Relaxed structures from a DFT study of Be on Sn's site in free-standing monolayer 1T-SnS2

They can include metastable forms and reference structures, such as a clean host or a free molecule. Learned potentials proposed many of the starting structures, and made any amorphous part.

A slab (BeS72Sn35, charge +2), relaxed in r2SCAN+rVV10:
108
Lattice="21.931 0 0 -10.9655 18.9928 0 0 0 19" pbc="T T F"
S 9.068 13.627 7.917
S 10.807 16.877 7.887
S 12.81 1.047 8.006
S 5.552 1.088 7.986
S 9.171 1.066 7.993
S 7.353 4.24 7.99
S 11.005 4.223 7.99
S 14.673 4.195 8.005
S 3.711 4.273 7.984
S 1.836 7.388 7.999
S 5.505 7.394 7.986
S 9.165 7.39 7.98
S 12.823 7.382 7.988
S 16.478 7.362 8.017
S -3.663 10.549 8.016
S -0.019 10.542 8.012
S 3.643 10.54 7.995
S 7.295 10.522 7.973
S 10.975 10.557 7.97
S 14.614 10.58 7.997
S -5.506 13.741 8.006
S -1.849 13.717 8.009
S 1.802 13.711 8.015
S 5.447 13.696 8.009
S 12.735 13.825 8.004
S -7.31 16.919 7.993
S -3.654 16.895 7.997
S -0.006 16.879 8.013
S 16.488 0.985 8.066
S 1.911 1.115 8.056
S 18.396 4.12 8.102
S -0.01 4.209 8.053
S -1.823 7.361 8.05
S 3.634 16.873 8.059
S 7.232 16.898 8.068
S 10.127 18.574 8.822
Sn 9.151 9.484 9.443
Sn 12.805 9.5 9.449
Sn 10.972 12.646 9.429
Sn 8.984 15.598 9.391
Sn 3.753 0.047 9.453
Sn 7.344 0.02 9.466
Sn 10.942 0 9.477
Sn 1.931 3.227 9.455
Sn 5.541 3.196 9.468
Sn 9.169 3.18 9.465
Sn 12.803 3.172 9.467
Sn 16.462 3.163 9.483
Sn 7.344 6.341 9.46
Sn 10.99 6.337 9.453
Sn 14.636 6.334 9.466
Sn -3.648 6.36 9.519
Sn 0.051 6.38 9.496
Sn 3.7 6.353 9.467
Sn -5.487 9.519 9.476
Sn -1.836 9.511 9.496
Sn 1.822 9.497 9.469
Sn 5.479 9.47 9.461
Sn 3.602 12.616 9.474
Sn 7.255 12.568 9.453
Sn -7.32 12.7 9.464
Sn -3.674 12.673 9.479
Sn -0.034 12.652 9.478
Sn 5.368 15.728 9.519
Sn -1.852 15.829 9.473
Sn 1.763 15.799 9.499
Sn -9.109 15.925 9.511
Sn -5.478 15.854 9.467
Sn 3.553 18.974 9.518
Be 0.821 0.46 9.699
Sn -1.716 3.338 9.705
Sn 7.009 18.838 9.7
S 9.245 17.979 10.648
S 0.07 2.035 10.866
S 18.374 2 10.911
S 7.355 2.13 10.936
S 10.999 2.114 10.936
S 14.659 2.089 10.95
S 3.722 2.155 10.943
S 1.861 5.297 10.944
S 5.525 5.3 10.935
S 9.179 5.291 10.927
S 12.831 5.274 10.929
S 3.659 8.445 10.937
S 14.631 8.448 10.929
S 7.334 8.454 10.924
S 10.987 8.458 10.916
S -5.508 11.631 10.94
S 1.799 11.59 10.949
S 5.459 11.582 10.939
S 9.138 11.623 10.901
S 12.782 11.644 10.913
S -7.342 14.817 10.946
S -3.68 14.782 10.944
S 10.876 14.845 10.856
S -1.829 17.941 10.945
S -5.452 17.961 10.936
S -9.147 18.062 10.869
S 16.486 5.248 10.954
S -3.663 8.456 10.966
S 0.006 8.456 10.962
S -1.851 11.612 10.956
S 3.589 14.716 10.979
S 7.254 14.731 10.956
S -0.042 14.758 10.958
S 1.781 17.92 10.976
S -1.794 5.354 11.076
S 5.337 17.823 11.113

A slab (BeS72Sn35, charge +2), relaxed in r2SCAN+rVV10:
108
Lattice="21.931 0 0 -10.9655 18.9928 0 0 0 19" pbc="T T F"
S -7.244 16.844 7.847
S 1.803 0.974 7.922
S 5.516 1.047 7.875
S 9.162 1.057 7.911
S 3.639 4.208 7.866
S 7.309 4.22 7.893
S 10.97 4.223 7.936
S 5.466 7.38 7.902
S 9.133 7.389 7.899
S 12.793 7.381 7.936
S -3.633 10.513 7.943
S 0.006 10.522 7.949
S 3.659 10.549 7.928
S 14.631 10.529 7.911
S 7.307 10.568 7.902
S 10.965 10.553 7.893
S -5.445 13.684 7.886
S -1.792 13.696 7.92
S 1.856 13.726 7.95
S 9.14 13.737 7.865
S 12.816 13.692 7.875
S -3.608 16.866 7.887
S 0.044 16.882 7.943
S 11.024 16.946 7.923
S 12.817 1.066 7.986
S 14.626 4.218 8.007
S -1.838 7.326 8.042
S 1.793 7.333 7.955
S 16.45 7.36 7.986
S 5.511 13.772 7.955
S 3.702 16.921 8.042
S -0.176 4.062 8.131
S 7.359 17.114 8.13
S 16.503 1.051 8.161
S 18.306 4.175 8.162
Be -10.173 18.536 9.052
Sn 1.899 3.093 9.287
Sn -9.056 15.781 9.334
Sn -5.439 15.802 9.339
Sn 9.236 15.801 9.285
Sn -7.229 18.945 9.334
Sn 5.502 3.146 9.351
Sn 9.125 3.168 9.383
Sn 12.746 3.186 9.45
Sn 3.664 6.311 9.376
Sn 7.306 6.331 9.36
Sn 10.941 6.345 9.391
Sn 14.579 6.361 9.45
Sn -5.494 9.523 9.412
Sn -1.82 9.511 9.445
Sn 1.839 9.5 9.409
Sn 5.491 9.491 9.377
Sn 9.135 9.5 9.36
Sn 12.784 9.506 9.383
Sn -7.282 12.649 9.358
Sn 3.658 12.65 9.409
Sn -3.635 12.654 9.379
Sn 0.012 12.654 9.405
Sn 7.331 12.663 9.376
Sn 10.992 12.655 9.35
Sn -1.811 15.814 9.38
Sn 1.818 15.813 9.445
Sn -3.63 18.975 9.358
Sn -0.028 18.989 9.412
Sn 14.515 0.008 9.529
Sn 16.362 3.215 9.543
Sn 0.021 6.366 9.495
Sn 18.216 6.418 9.529
Sn 5.463 15.791 9.495
S 21.046 0.513 9.804
Sn -1.911 3.468 9.852
Sn 7.007 18.913 9.851
S -9.091 17.91 10.711
S 3.647 2.078 10.81
S 7.299 2.098 10.834
S 5.466 5.25 10.824
S 9.113 5.281 10.845
S 7.307 8.443 10.833
S 10.948 8.461 10.845
S 9.152 11.634 10.824
S 12.798 11.623 10.834
S -7.271 14.747 10.818
S -3.639 14.762 10.838
S 10.989 14.796 10.809
S -5.442 17.915 10.818
S 10.932 2.11 10.883
S 1.797 5.152 10.851
S 12.759 5.295 10.898
S 3.654 8.413 10.85
S -3.678 8.507 10.937
S 0.028 8.462 10.92
S 14.603 8.47 10.883
S -5.477 11.62 10.856
S -1.816 11.615 10.881
S 1.841 11.599 10.876
S 5.506 11.622 10.85
S 3.651 14.737 10.92
S -0.002 14.758 10.881
S 7.402 14.86 10.851
S -1.836 17.925 10.856
S 1.759 17.924 10.937
S -0.156 2.005 11.043
S 14.568 2.122 10.981
S 16.411 5.315 10.981
S 9.151 18.126 11.041
S 18.254 2.122 11.056
S -1.851 5.494 11.153
S 5.282 17.849 11.152

A slab (BeS72Sn35), relaxed in r2SCAN+rVV10:
108
Lattice="21.931 0 0 -10.9655 18.9928 0 0 0 19" pbc="T T F"
S 12.781 13.619 7.728
S 10.958 10.499 7.838
S 9.117 13.682 7.814
S 12.835 1.048 7.946
S 5.537 1.132 7.853
S 9.157 1.061 7.919
S 7.308 4.224 7.931
S 10.992 4.201 7.918
S 12.815 7.347 7.892
S -1.811 7.39 7.938
S 1.802 7.39 7.93
S 5.468 7.359 7.909
S 9.141 7.356 7.891
S 16.477 7.354 7.921
S 7.298 10.522 7.855
S 14.63 10.526 7.856
S -3.666 10.572 7.891
S -0.02 10.575 7.897
S 3.633 10.557 7.871
S -5.509 13.748 7.871
S 1.802 13.742 7.893
S 5.455 13.721 7.86
S -1.856 13.752 7.901
S -3.693 16.917 7.914
S -0.016 16.902 7.927
S 3.655 16.9 7.929
S 7.289 16.907 7.914
S 10.923 16.946 7.858
S -7.394 16.957 7.915
S 16.532 1.044 8.011
S 3.588 4.164 8.036
S 14.677 4.186 7.957
S 18.374 4.143 8.057
S 0.019 4.209 8.057
S 1.68 0.971 8.236
S 20.281 0.981 8.193
Be 10.962 18.847 8.877
Sn 12.683 15.679 9.085
Sn 3.766 0.154 9.235
Sn 5.463 9.498 9.338
Sn 9.128 9.47 9.332
Sn 12.8 9.465 9.323
Sn 7.277 12.635 9.305
Sn 10.928 12.598 9.279
Sn 14.606 12.641 9.298
Sn 3.641 12.663 9.337
Sn 9.113 15.771 9.27
Sn 7.332 0.024 9.375
Sn 10.992 0.007 9.397
Sn 5.483 3.234 9.436
Sn 9.158 3.175 9.383
Sn 12.833 3.156 9.401
Sn -3.625 6.323 9.418
Sn 7.314 6.339 9.383
Sn 10.982 6.316 9.367
Sn 14.651 6.308 9.388
Sn 3.636 6.357 9.403
Sn -5.477 9.49 9.352
Sn -1.834 9.505 9.37
Sn 1.816 9.507 9.36
Sn -3.672 12.674 9.355
Sn -0.013 12.674 9.362
Sn -5.527 15.839 9.353
Sn -1.845 15.839 9.382
Sn 1.827 15.833 9.382
Sn 5.486 15.814 9.366
Sn 3.707 18.987 9.428
Sn 16.516 3.152 9.477
Sn -0.001 6.339 9.459
Sn 7.402 18.989 9.484
Sn -1.716 3.129 9.643
Sn 1.757 3.186 9.649
S 11.012 14.716 10.712
S -7.448 14.844 10.718
S 7.317 2.11 10.847
S 9.153 5.279 10.843
S 12.801 5.276 10.849
S 10.971 8.443 10.805
S -3.679 8.502 10.843
S 3.673 8.5 10.832
S 7.313 8.454 10.817
S 14.617 8.453 10.816
S -1.852 11.639 10.825
S 1.821 11.627 10.817
S 5.48 11.601 10.793
S 9.129 11.587 10.773
S 12.779 11.603 10.751
S -5.528 11.651 10.802
S 7.301 14.692 10.788
S -3.712 14.798 10.826
S -0.022 14.782 10.839
S 3.653 14.757 10.826
S -5.595 17.967 10.798
S 3.716 2.069 10.92
S 10.973 2.11 10.856
S 14.635 2.097 10.897
S 5.51 5.315 10.885
S 16.448 5.292 10.895
S -1.863 5.393 10.946
S 1.9 5.417 10.947
S -0.002 8.502 10.857
S -1.857 17.943 10.853
S 1.833 17.93 10.866
S 5.514 17.879 10.89
S 10.969 18.387 10.907
S 18.292 2.077 10.998
S 9.097 17.621 11.055
S 0.041 2.592 11.272

A slab (BeS72Sn35), relaxed in r2SCAN+rVV10:
108
Lattice="21.931 0 0 -10.9655 18.9928 0 0 0 19" pbc="T T F"
S 1.952 1.194 7.841
S 10.556 16.783 7.816
S -7.352 16.92 7.828
S 5.551 1.097 7.875
S 9.193 1.061 7.909
S 7.356 4.242 7.92
S 11.023 4.212 7.92
S 14.708 4.172 7.936
S -0.019 4.263 7.945
S 3.715 4.303 7.901
S 1.845 7.412 7.937
S 9.164 7.395 7.942
S 12.827 7.374 7.916
S 16.478 7.371 7.924
S -3.665 10.559 7.923
S 10.952 10.563 7.95
S 14.602 10.578 7.902
S -5.519 13.734 7.88
S -1.845 13.719 7.923
S 12.69 13.79 7.906
S -3.661 16.9 7.881
S 0.001 16.872 7.941
S 12.876 1.024 7.953
S 18.4 4.146 8.006
S -1.824 7.39 7.963
S 5.511 7.411 7.951
S 3.648 10.546 7.981
S 7.3 10.548 7.998
S -0.012 10.555 7.953
S 1.813 13.704 7.988
S 3.65 16.827 8.032
S 9.998 18.753 8.003
S 16.642 0.934 8.069
S 5.44 13.679 8.052
S 9.058 13.709 8.072
S 7.193 16.767 8.121
Sn 3.659 0.052 9.29
Be 0.551 0.413 9.262
Sn 1.899 3.204 9.329
Sn 14.57 12.728 9.35
Sn -5.532 15.871 9.314
Sn 12.705 15.95 9.332
Sn 7.32 0.019 9.354
Sn 12.846 3.144 9.39
Sn 16.521 3.091 9.419
Sn 5.52 3.182 9.374
Sn 9.178 3.166 9.379
Sn 3.695 6.347 9.408
Sn 7.345 6.332 9.407
Sn 11.002 6.324 9.384
Sn 14.654 6.309 9.379
Sn -3.648 6.362 9.422
Sn 0.05 6.383 9.404
Sn -5.5 9.53 9.377
Sn -1.84 9.523 9.414
Sn 1.827 9.507 9.424
Sn 9.151 9.489 9.435
Sn 12.798 9.503 9.375
Sn -3.693 12.692 9.373
Sn -0.031 12.669 9.419
Sn 10.932 12.674 9.436
Sn -1.862 15.84 9.378
Sn 0.016 18.985 9.396
Sn 5.487 9.479 9.45
Sn 3.624 12.63 9.479
Sn 7.277 12.61 9.517
Sn 1.791 15.815 9.455
Sn 3.684 18.943 9.464
Sn -1.735 3.351 9.613
Sn 5.42 15.748 9.577
Sn 9.041 15.775 9.688
Sn 7.361 18.747 9.696
S 0.03 1.968 10.623
S -9.328 18.126 10.568
S 3.695 2.14 10.827
S 7.345 2.119 10.836
S 12.845 5.261 10.847
S 14.641 8.436 10.834
S 12.808 11.619 10.839
S -5.526 11.653 10.825
S -3.716 14.806 10.816
S -7.374 14.866 10.78
S -1.852 17.949 10.84
S -5.519 17.969 10.783
S 18.422 2.049 10.868
S 11.005 2.109 10.85
S 14.672 2.098 10.885
S 16.502 5.245 10.858
S 1.845 5.273 10.85
S 5.521 5.274 10.865
S 9.187 5.266 10.855
S 3.646 8.418 10.895
S 7.334 8.414 10.899
S 11.009 8.423 10.862
S -3.673 8.47 10.869
S -0.004 8.46 10.885
S -1.873 11.628 10.867
S 1.779 11.59 10.912
S 9.157 11.559 10.939
S -0.064 14.774 10.884
S 11.021 14.763 10.918
S 1.79 17.936 10.904
S -1.786 5.384 10.978
S 5.438 11.535 10.954
S 3.567 14.723 10.978
S 5.379 17.894 11.04
S 7.218 14.629 11.056
S 8.987 17.73 11.184

A slab (BeS72Sn35), relaxed in r2SCAN+rVV10:
108
Lattice="21.931 0 0 -10.9655 18.9928 0 0 0 19" pbc="T T F"
S 11.058 16.879 7.658
S 1.873 1.127 7.847
S 9.125 13.743 7.775
S 12.832 13.673 7.802
S -7.237 16.88 7.773
S 5.528 1.081 7.877
S 9.152 1.063 7.917
S 7.306 4.229 7.922
S 10.984 4.219 7.945
S 5.466 7.379 7.925
S 9.142 7.382 7.902
S 12.82 7.365 7.943
S 3.64 10.542 7.908
S 10.974 10.545 7.856
S 14.654 10.505 7.904
S 7.306 10.566 7.868
S -5.45 13.686 7.863
S -1.814 13.699 7.912
S 1.82 13.72 7.919
S 5.466 13.738 7.878
S -3.619 16.884 7.875
S 0.009 16.887 7.931
S 12.796 1.066 7.975
S 3.583 4.193 8.014
S 14.665 4.2 8.038
S 1.782 7.348 7.99
S 16.5 7.307 8.024
S -3.633 10.504 7.95
S -0.008 10.52 7.955
S 3.642 16.918 7.979
S 7.23 17.042 7.961
S 16.456 1.071 8.096
S -1.813 7.313 8.071
S -0.104 4.112 8.199
S 18.415 4.059 8.262
Be -10.334 18.679 8.691
S 20.61 0.527 8.904
Sn 9.217 15.908 9.123
Sn -9.111 15.848 9.194
Sn 3.646 0.01 9.266
Sn 9.141 9.514 9.33
Sn -7.3 12.662 9.321
Sn 7.332 12.7 9.307
Sn 10.977 12.693 9.266
Sn -5.479 15.827 9.296
Sn 7.291 0.003 9.359
Sn 10.922 0.001 9.408
Sn 5.465 3.168 9.393
Sn 9.122 3.174 9.391
Sn 3.653 6.32 9.43
Sn 7.306 6.338 9.381
Sn 10.96 6.344 9.391
Sn -5.47 9.485 9.42
Sn 1.83 9.477 9.415
Sn 5.491 9.508 9.361
Sn 12.795 9.51 9.362
Sn -3.652 12.65 9.372
Sn -0.005 12.644 9.392
Sn 3.646 12.643 9.364
Sn -1.84 15.819 9.37
Sn 1.802 15.811 9.406
Sn 5.46 15.784 9.388
Sn 14.521 -0.001 9.49
Sn 12.776 3.179 9.453
Sn 14.621 6.338 9.467
Sn -1.821 9.475 9.459
Sn 1.785 3.073 9.589
Sn 16.448 3.193 9.587
Sn -3.629 6.303 9.565
Sn 0.026 6.302 9.567
Sn 7.014 18.917 9.689
Sn -1.691 3.157 9.984
S -9.331 18.015 10.474
S 9.259 18.288 10.565
S -7.337 14.799 10.737
S 10.949 14.848 10.673
S 7.408 14.873 10.738
S 7.314 2.105 10.844
S 7.33 8.476 10.821
S 10.959 8.477 10.825
S -5.5 11.63 10.835
S 12.775 11.649 10.782
S 5.523 11.657 10.803
S 9.159 11.661 10.758
S -3.676 14.773 10.812
S -5.525 17.917 10.772
S -1.867 17.928 10.846
S 3.724 2.031 10.877
S 10.94 2.11 10.88
S 5.518 5.281 10.87
S 9.14 5.292 10.851
S 12.769 5.293 10.902
S -3.673 8.48 10.942
S 0.02 8.474 10.941
S 3.696 8.485 10.86
S 14.601 8.474 10.88
S -1.834 11.62 10.872
S 1.836 11.611 10.854
S 3.649 14.739 10.852
S -0.018 14.762 10.856
S 1.751 17.915 10.906
S 14.573 2.094 10.966
S 1.91 5.328 10.966
S 16.413 5.302 11.015
S 5.302 17.825 11.039
S 18.205 2.027 11.107
S -1.849 5.398 11.15
S 0.17 2.37 11.342

A slab (BeS72Sn35, net moment 2 μB), relaxed in r2SCAN+rVV10:
108
Lattice="21.931 0 0 -10.9655 18.9928 0 0 0 19" pbc="T T F"
S 5.573 1.137 7.808
S -7.267 16.913 7.849
S 9.166 1.059 7.925
S 7.32 4.238 7.943
S -5.484 13.699 7.924
S -1.824 13.706 7.935
S 1.827 13.712 7.948
S 9.133 13.691 7.945
S -3.65 16.885 7.919
S 0.008 16.883 7.946
S 12.815 1.053 7.961
S 16.475 1.056 7.988
S 0.01 4.183 8.041
S 3.606 4.17 8.004
S 10.983 4.222 7.952
S 14.645 4.214 7.979
S 18.318 4.183 8.027
S -1.811 7.366 7.984
S 1.815 7.364 7.984
S 5.47 7.36 7.967
S 9.145 7.383 7.958
S 12.805 7.382 7.966
S 16.462 7.371 7.975
S -3.647 10.539 7.952
S 0.001 10.537 7.96
S 3.649 10.536 7.956
S 7.303 10.534 7.953
S 10.972 10.554 7.965
S 14.619 10.556 7.964
S 5.477 13.708 7.95
S 12.782 13.737 7.973
S 3.656 16.884 7.963
S 7.302 16.884 7.98
S 10.863 16.966 7.978
S 20.191 1.012 8.1
S 1.668 0.932 8.152
Be 10.881 18.896 8.774
Sn 3.797 0.07 9.118
Sn 18.298 0.008 9.443
Sn 5.492 3.195 9.405
Sn 9.153 3.169 9.4
Sn 12.809 3.163 9.428
Sn 3.643 6.318 9.443
Sn 7.316 6.333 9.425
Sn 10.976 6.33 9.425
Sn 14.631 6.328 9.44
Sn -5.475 9.493 9.425
Sn -1.826 9.486 9.431
Sn 1.826 9.486 9.433
Sn 5.476 9.486 9.422
Sn 9.139 9.49 9.422
Sn 12.799 9.496 9.431
Sn 7.301 12.648 9.414
Sn -7.306 12.668 9.43
Sn -3.655 12.657 9.404
Sn 0 12.654 9.412
Sn 3.652 12.653 9.415
Sn 10.957 12.655 9.442
Sn -5.495 15.812 9.368
Sn -1.824 15.817 9.397
Sn 1.83 15.82 9.417
Sn 5.478 15.818 9.428
Sn 9.139 15.79 9.389
Sn 12.747 15.83 9.401
Sn -3.622 18.988 9.366
Sn 0.017 18.99 9.414
Sn 3.672 18.988 9.438
Sn -1.792 3.123 9.543
Sn 1.784 3.117 9.543
Sn 16.467 3.164 9.465
Sn -3.641 6.32 9.453
Sn 0.001 6.314 9.48
S 3.682 1.987 10.835
S 7.306 2.089 10.841
S -5.574 17.973 10.776
S 10.962 2.104 10.878
S 14.62 2.101 10.907
S -1.839 5.302 10.948
S 1.861 5.288 10.946
S 5.491 5.257 10.898
S 9.141 5.263 10.883
S 12.794 5.27 10.896
S 16.446 5.277 10.92
S -3.656 8.449 10.901
S 0.004 8.449 10.912
S 3.663 8.441 10.898
S 7.308 8.43 10.89
S 10.968 8.435 10.892
S 14.623 8.442 10.897
S -5.475 11.608 10.881
S -1.829 11.614 10.88
S 1.827 11.607 10.885
S 5.48 11.599 10.884
S 9.125 11.588 10.889
S 12.795 11.61 10.896
S 10.895 14.737 10.918
S -7.24 14.757 10.888
S -3.66 14.79 10.851
S -0.003 14.771 10.874
S 3.647 14.762 10.886
S 7.301 14.759 10.882
S -1.846 17.94 10.865
S 1.825 17.931 10.889
S 5.49 17.922 10.909
S 10.831 18.715 10.875
S 18.266 2.09 10.957
S 9.013 17.824 11.139
S -0.002 2.397 11.192

A slab (BeS72Sn35, charge +1, net moment 1 μB), relaxed in r2SCAN+rVV10:
108
Lattice="21.931 0 0 -10.9655 18.9928 0 0 0 19" pbc="T T F"
S 10.749 16.739 7.81
S -7.302 16.915 7.934
S 5.572 1.099 7.977
S 9.189 1.069 8.021
S 1.978 1.172 7.951
S -0.019 4.242 8.046
S 7.359 4.249 8.025
S 11.014 4.221 8.037
S 3.721 4.299 7.997
S 1.843 7.402 8.032
S 5.511 7.411 8.044
S 9.163 7.4 8.04
S 12.821 7.38 8.027
S 16.475 7.359 8.039
S -3.662 10.547 8.028
S -0.013 10.545 8.046
S 10.955 10.567 8.034
S 14.609 10.569 8.01
S -5.504 13.728 7.99
S -1.841 13.715 8.026
S 12.723 13.78 7.997
S -3.642 16.898 7.992
S 0.001 16.878 8.05
S 12.841 1.039 8.067
S 18.38 4.123 8.124
S 14.687 4.179 8.062
S -1.827 7.37 8.068
S 3.649 10.544 8.063
S 7.298 10.547 8.071
S 1.809 13.707 8.073
S 5.441 13.683 8.11
S 9.051 13.692 8.085
S 3.633 16.859 8.132
S 16.557 0.957 8.184
S 7.183 16.849 8.175
S 10.151 18.603 8.317
Sn 3.723 0.046 9.397
Sn 1.912 3.21 9.425
Sn -9.149 15.926 9.43
Sn -5.496 15.859 9.43
Sn 7.336 0.019 9.469
Be 0.711 0.398 9.455
Sn 5.53 3.191 9.478
Sn 9.17 3.177 9.497
Sn 12.817 3.163 9.518
Sn 3.697 6.35 9.504
Sn 7.343 6.342 9.509
Sn 10.992 6.337 9.498
Sn 14.64 6.326 9.499
Sn -3.649 6.357 9.538
Sn 0.05 6.374 9.507
Sn -5.492 9.52 9.488
Sn -1.837 9.511 9.515
Sn 1.824 9.498 9.515
Sn 5.485 9.479 9.535
Sn 9.15 9.495 9.521
Sn 12.799 9.509 9.482
Sn -7.335 12.708 9.458
Sn -3.681 12.677 9.48
Sn -0.032 12.656 9.512
Sn 10.95 12.674 9.501
Sn -1.855 15.831 9.487
Sn -0.01 18.991 9.514
Sn 16.482 3.132 9.558
Sn 3.611 12.621 9.552
Sn 7.27 12.601 9.575
Sn 5.387 15.731 9.615
Sn 9.003 15.728 9.612
Sn 1.772 15.804 9.554
Sn 3.597 18.961 9.592
Sn -1.738 3.333 9.705
Sn 7.115 18.788 9.844
S 0.037 1.95 10.73
S -9.228 18.086 10.718
S 3.701 2.137 10.922
S -5.514 11.641 10.938
S 12.798 11.64 10.938
S -7.354 14.845 10.897
S -3.699 14.791 10.932
S 10.965 14.823 10.932
S 9.124 17.894 10.916
S -5.486 17.961 10.902
S 7.343 2.123 10.95
S 10.99 2.113 10.975
S 14.647 2.096 11.016
S 18.377 2.052 10.991
S 1.849 5.269 10.95
S 5.519 5.284 10.967
S 9.178 5.283 10.968
S 12.832 5.276 10.97
S 16.489 5.261 10.987
S -0.001 8.449 10.985
S 3.649 8.429 10.988
S 7.333 8.438 10.991
S 10.999 8.448 10.966
S 14.635 8.449 10.95
S -3.666 8.46 10.981
S -1.863 11.615 10.971
S 1.785 11.585 11
S 5.448 11.565 11.028
S 9.153 11.601 11.001
S -0.058 14.761 10.99
S -1.848 17.941 10.96
S 1.766 17.924 11.026
S -1.786 5.354 11.082
S 3.574 14.715 11.054
S 7.236 14.7 11.087
S 5.309 17.841 11.19

A slab (BeS72Sn35, charge +1, net moment 1 μB), relaxed in r2SCAN+rVV10:
108
Lattice="21.931 0 0 -10.9655 18.9928 0 0 0 19" pbc="T T F"
S 9.134 13.729 7.842
S -7.24 16.853 7.826
S 11.053 16.867 7.795
S 1.832 1.041 7.895
S 5.517 1.061 7.894
S 9.16 1.061 7.938
S 7.302 4.22 7.93
S 5.462 7.373 7.931
S 9.138 7.377 7.925
S 3.651 10.549 7.929
S 10.971 10.536 7.898
S 14.644 10.507 7.935
S 7.307 10.559 7.902
S -5.447 13.681 7.894
S -1.803 13.702 7.932
S 1.841 13.729 7.948
S 12.83 13.662 7.856
S 5.493 13.758 7.929
S -3.612 16.876 7.898
S 12.817 1.071 8.017
S 3.593 4.195 7.966
S 10.98 4.218 7.974
S 16.473 7.331 8.048
S 1.788 7.35 7.986
S 12.81 7.364 7.976
S -3.636 10.509 7.972
S -0.003 10.527 7.968
S 0.031 16.891 7.957
S 3.68 16.929 8.034
S 14.654 4.208 8.075
S -1.838 7.329 8.089
S 7.304 17.085 8.067
S 16.493 1.075 8.173
S -0.158 4.122 8.182
S 18.36 4.129 8.274
Be -10.251 18.569 8.878
Sn 9.232 15.842 9.235
Sn 10.986 12.661 9.329
Sn -9.079 15.793 9.281
Sn -5.459 15.813 9.334
Sn -7.281 18.969 9.315
Sn 10.932 0 9.436
S 20.858 0.453 9.422
Sn 5.469 3.153 9.389
Sn 9.118 3.168 9.412
Sn 3.651 6.31 9.422
Sn 7.3 6.329 9.39
Sn 10.947 6.34 9.423
Sn -5.485 9.508 9.449
Sn 1.837 9.497 9.424
Sn 5.488 9.495 9.383
Sn 9.135 9.499 9.367
Sn 12.788 9.501 9.403
Sn -7.289 12.648 9.362
Sn -3.643 12.656 9.395
Sn 0.007 12.656 9.412
Sn 3.656 12.651 9.398
Sn 7.332 12.674 9.358
Sn -1.823 15.82 9.391
Sn 1.816 15.816 9.444
Sn -3.656 18.985 9.378
Sn 14.528 0.004 9.545
Sn 1.808 3.074 9.461
Sn 12.761 3.182 9.492
Sn 14.597 6.349 9.506
Sn 0.029 6.355 9.544
Sn -1.82 9.505 9.475
Sn 5.47 15.79 9.457
Sn 16.407 3.204 9.628
Sn -3.68 6.382 9.598
Sn 7.031 18.912 9.799
Sn -1.812 3.387 9.979
S -9.212 17.943 10.607
S 7.312 8.454 10.845
S 5.512 11.634 10.839
S 9.153 11.637 10.811
S 12.788 11.627 10.833
S -7.3 14.767 10.797
S -3.656 14.771 10.842
S 7.401 14.849 10.813
S 10.979 14.798 10.764
S -5.488 17.915 10.811
S 9.206 18.118 10.848
S 3.672 2.052 10.86
S 7.297 2.099 10.858
S 10.931 2.107 10.912
S 1.847 5.251 10.93
S 5.484 5.262 10.866
S 9.118 5.282 10.874
S 12.758 5.292 10.941
S 3.671 8.448 10.869
S 0.029 8.483 10.948
S 10.949 8.464 10.863
S 14.601 8.473 10.919
S -5.486 11.629 10.871
S -1.822 11.627 10.896
S 1.842 11.612 10.877
S 3.656 14.741 10.9
S -0.007 14.763 10.884
S -1.853 17.926 10.871
S 1.758 17.918 10.948
S 14.57 2.105 11.02
S -3.676 8.513 10.977
S 18.254 2.07 11.127
S 16.414 5.315 11.052
S 5.305 17.839 11.121
S 0.045 2.247 11.17
S -1.848 5.496 11.205
